Crystal record: Hf5ZrFe8In2 (C2/m)

Hf5ZrFe8In2 was derived from Hf3Ru4Al (R-3m; itself a constructed crystal) by replacing Ru by Fe, then replacing Al by In, then replacing 16.7% of the Hf by Zr in an ordered pattern.

Our DFT code relaxed the cell in r2SCAN, with our DFT code's soft PAW datasets, plane waves to 500 eV, Gaussian smearing of 0.1 eV. A copy was also relaxed with the hybrid HSE06 (our DFT code), PBEsol (our DFT code) and the machine-learned potential PET-OMat-S.

Computing times, on virtual CPUs of a shared AMD EPYC server
Method | k-points | One run
r2SCAN (our DFT code) | 7×7×4 | 2.1 min on 2 CPUs
r2SCAN (VASP) | 7×7×4 | not given
PBEsol (our DFT code) | 7×7×4 | 88 s on 2 CPUs
HSE06 (our DFT code) | 7×7×4 | 74 s on 16 CPUs
PET-OMat-S | n/a | under 1 s on 1 CPU
One run is the wall time to compute the 16-atom cell from scratch, at fixed geometry with those k-points, plus any analysis of its bands, orbitals and charges, which differs between methods.

The properties listed below are for a state with no moment on Fe. HSE06 tends to make a metal's bands too wide and its moments too large, so a GGA is often nearer to measurement. The density of states is a broadened average over interpolated bands, and can be 20% or more from the value at the Fermi level itself.

Monoclinic, C2/m (No. 12), with a = 14.579 Å, b = 4.399 Å, c = 7.623 Å, β = 100.0°
In 4i (0.7497, 0, 1/4)
Fe 4i (0.1816, 0, 0.060), 4i (0.3181, 0, 0.439), 4i (0.0601, 0, 0.686), 4i (0.5600, 0, 0.187)
Zr 2a (0, 0, 0)
Hf 2d (0, 1/2, 1/2), 4i (0.3691, 0, 0.124), 4i (0.1304, 0, 0.378)

Property | r2SCAN | HSE06 | PBEsol | PET-OMat-S
Formation energy (eV/atom) | 0.031 | 0.275 | −0.212 | −0.189
Volume per atom (Å³) | 15.04 | 15.08 | 14.73 | 15.25
Bulk modulus (GPa) | n/a | n/a | n/a | 159
Density of states within 0.4 eV of E_F (states/eV per atom) | 0.87 | 0.44 | 1.06 | n/a

It has no band gap in r2SCAN, and the states at the Fermi level are mainly Fe d. It has none in HSE06 either.

At 0 K, PET-OMat-S finds no imaginary vibration in a supercell of 32 atoms. In r2SCAN it is unstable against its elements.